Relaxed crystal structures

MgS (F-43m), relaxed in r2SCAN+rVV10:
{"group": "F-43m", "cell": {"a": 5.647}, "sites": [["Mg", "4a", 0, 0, 0], ["S", "4c", 0.25, 0.25, 0.25]]}
